Relaxed surfaces of TiAs2 (I4/mcm)

Miller indices refer to the conventional cell with roughly a = 6.0 Å, c = 5.5 Å. A slab's termination, or an adsorbate's site, needn't be the most stable one. Unless it was free, the lattice is the bulk crystal's, which may come from another functional.

A (101) slab (12 As and 6 Ti atoms), relaxed in r2SCAN with the first 6 atoms held:
18
Lattice="5.1077 0 0 -1.6329 4.8396 0 0 0 25.9441" pbc="T T F"
As -0.104 4.801 11.497
Ti 4.082 0.736 11.935
As 2.531 2.908 12.374
As 0.525 2.231 13.571
Ti -1.025 4.403 14.009
As 3.161 0.339 14.447
As 2.677 3.274 7.171
As 0.925 1.655 7.627
Ti -0.169 3.968 8.41
As 2.268 4.758 9.108
Ti 2.412 2.16 9.764
As -0.137 2.624 10.446
As 3.194 2.516 15.498
Ti 0.645 2.98 16.18
As 0.789 0.382 16.836
Ti 3.226 1.172 17.534
As 2.132 3.484 18.318
As 0.38 1.865 18.774

A (101) slab (12 As and 6 Ti atoms), relaxed in r2SCAN with the first 9 atoms held:
18
Lattice="5.1077 0 0 -1.6329 4.8396 0 0 0 25.9441" pbc="T T F"
As 2.677 3.274 5.921
As 0.925 1.655 6.377
Ti -0.169 3.968 7.16
As 2.268 4.758 7.858
Ti 2.412 2.16 8.514
As -0.137 2.624 9.196
As -0.104 4.801 10.247
Ti 4.082 0.736 10.685
As 2.531 2.908 11.124
As 0.586 2.121 12.407
Ti -0.952 4.339 12.733
As 3.226 0.156 13.436
As 3.242 2.457 14.284
Ti 0.675 2.899 15.015
As 0.81 0.301 15.677
Ti 3.26 1.07 16.288
As 2.14 3.375 17.146
As 0.362 1.794 17.599

A (101) slab (36 As and 18 Ti atoms), relaxed in r2SCAN with the first 27 atoms held:
54
Lattice="-6.7406 4.8396 0 -1.8419 -9.6793 0 0 0 25.9441" pbc="T T F"
As -4.273 -6.405 5.921
As -5.906 -1.565 5.921
As -0.798 -1.565 5.921
As -7.658 -3.184 6.377
As -2.55 -3.184 6.377
As -4.183 1.655 6.377
Ti -7.118 -5.712 7.16
Ti -2.011 -5.712 7.16
Ti -3.644 -0.872 7.16
As -4.682 -4.922 7.858
As -6.315 -0.082 7.858
As -1.207 -0.082 7.858
Ti -4.538 -7.52 8.514
Ti -6.171 -2.68 8.514
Ti -1.063 -2.68 8.514
As -1.979 -7.055 9.196
As -3.612 -2.216 9.196
As -5.245 2.624 9.196
As -7.054 -4.879 10.247
As -1.946 -4.879 10.247
As -3.579 -0.039 10.247
Ti -4.5 -4.103 10.685
Ti -6.133 0.736 10.685
Ti -1.025 0.736 10.685
As -4.418 -6.771 11.124
As -6.051 -1.931 11.124
As -0.943 -1.931 11.124
As -8.009 -2.723 12.39
As -2.888 -2.731 12.401
As -4.532 2.134 12.417
Ti -2.782 -5.369 12.738
Ti -4.42 -0.505 12.721
Ti -7.882 -5.339 12.789
As -1.884 0.169 13.387
As -5.327 -4.699 13.474
As -6.977 0.126 13.489
As -3.765 -7.236 14.259
As -5.367 -2.341 14.257
As -6.968 2.478 14.303
Ti -2.801 -1.889 14.99
Ti -4.421 2.915 15.045
Ti -7.97 -1.998 15.052
As -7.794 -4.602 15.58
As -2.618 -4.471 15.591
As -4.369 0.272 15.593
Ti -5.325 -3.765 16.195
Ti -1.849 0.944 16.224
Ti -6.93 1.023 16.257
As -1.278 -1.5 17.127
As -6.661 -1.486 17.174
As -4.737 -6.189 17.255
As -3.18 -3.025 17.52
As -2.356 -7.161 17.63
As -4.326 1.616 17.685

A (101) slab with CO2H added as an adsorbate (36 As, 1 C, 1 H, 2 O and 18 Ti atoms), relaxed in r2SCAN with the first 27 atoms held:
58
Lattice="-6.7406 4.8396 0 -1.8419 -9.6793 0 0 0 25.9441" pbc="T T F"
As -4.273 -6.405 5.921
As -5.906 -1.565 5.921
As -0.798 -1.565 5.921
As -7.658 -3.184 6.377
As -2.55 -3.184 6.377
As -4.183 1.655 6.377
Ti -7.118 -5.712 7.16
Ti -2.011 -5.712 7.16
Ti -3.644 -0.872 7.16
As -4.682 -4.922 7.858
As -6.315 -0.082 7.858
As -1.207 -0.082 7.858
Ti -4.538 -7.52 8.514
Ti -6.171 -2.68 8.514
Ti -1.063 -2.68 8.514
As -1.979 -7.055 9.196
As -3.612 -2.216 9.196
As -5.245 2.624 9.196
As -7.054 -4.879 10.247
As -1.946 -4.879 10.247
As -3.579 -0.039 10.247
Ti -4.5 -4.103 10.685
Ti -6.133 0.736 10.685
Ti -1.025 0.736 10.685
As -4.418 -6.771 11.124
As -6.051 -1.931 11.124
As -0.943 -1.931 11.124
As -8.018 -2.687 12.351
As -2.893 -2.7 12.423
As -4.539 2.136 12.392
Ti -2.785 -5.364 12.773
Ti -7.884 -5.297 12.775
Ti -4.473 -0.506 12.79
As -5.313 -4.669 13.303
As -1.902 0.227 13.315
As -6.989 0.151 13.469
As -6.967 2.505 14.251
As -3.677 -7.273 14.371
As -5.272 -2.533 14.4
Ti -7.803 -2.019 14.964
Ti -2.753 -1.799 14.996
Ti -4.395 2.936 15.006
As -7.787 -4.547 15.473
As -4.008 0.434 15.645
As -2.867 -4.41 15.711
Ti -6.941 1.074 16.19
Ti -3.374 -8.504 16.599
Ti -5.563 -3.758 16.669
As -6.379 -1.249 17.006
As -1.265 -1.486 17.136
As -4.995 -6.322 17.252
As -2.048 -6.055 17.362
As -3.349 -2.649 17.52
As -4.84 1.661 17.632
O -6.789 -3.972 18.321
O -2.297 -8.58 18.375
C -7.899 -3.887 18.901
H -7.883 -3.952 19.997

A (101) slab with CO2H added as an adsorbate (36 As, 1 C, 1 H, 2 O and 18 Ti atoms), relaxed in r2SCAN with the first 27 atoms held:
58
Lattice="-6.7406 4.8396 0 -1.8419 -9.6793 0 0 0 25.9441" pbc="T T F"
As -4.273 -6.405 5.921
As -5.906 -1.565 5.921
As -0.798 -1.565 5.921
As -7.658 -3.184 6.377
As -2.55 -3.184 6.377
As -4.183 1.655 6.377
Ti -7.118 -5.712 7.16
Ti -2.011 -5.712 7.16
Ti -3.644 -0.872 7.16
As -4.682 -4.922 7.858
As -6.315 -0.082 7.858
As -1.207 -0.082 7.858
Ti -4.538 -7.52 8.514
Ti -6.171 -2.68 8.514
Ti -1.063 -2.68 8.514
As -1.979 -7.055 9.196
As -3.612 -2.216 9.196
As -5.245 2.624 9.196
As -7.054 -4.879 10.247
As -1.946 -4.879 10.247
As -3.579 -0.039 10.247
Ti -4.5 -4.103 10.685
Ti -6.133 0.736 10.685
Ti -1.025 0.736 10.685
As -4.418 -6.771 11.124
As -6.051 -1.931 11.124
As -0.943 -1.931 11.124
As -8.019 -2.695 12.386
As -2.903 -2.68 12.395
As -4.515 2.132 12.429
Ti -7.882 -5.32 12.783
Ti -2.784 -5.35 12.76
Ti -4.458 -0.535 12.765
As -5.339 -4.621 13.32
As -6.945 0.136 13.34
As -1.902 0.178 13.358
As -3.742 -7.237 14.236
As -6.935 2.438 14.219
As -5.339 -2.535 14.567
Ti -2.753 -1.857 14.977
Ti -4.361 2.954 15.017
Ti -7.942 -1.982 15.076
As -2.441 -4.483 15.316
As -7.741 -4.599 15.537
As -4.41 0.344 15.64
Ti -1.933 1.043 16.244
Ti -7.02 1.193 16.296
As -0.918 -1.181 16.916
Ti -5.621 -3.527 17.037
As -4.7 -6.085 17.155
As -2.959 -3.212 17.283
As -6.887 -1.235 17.269
As -2.452 -7.056 17.709
As -4.233 1.707 17.725
O -7.035 -4.239 18.447
O -5.237 -3.25 19.153
C -6.309 -3.847 19.41
H -6.621 -4.03 20.445
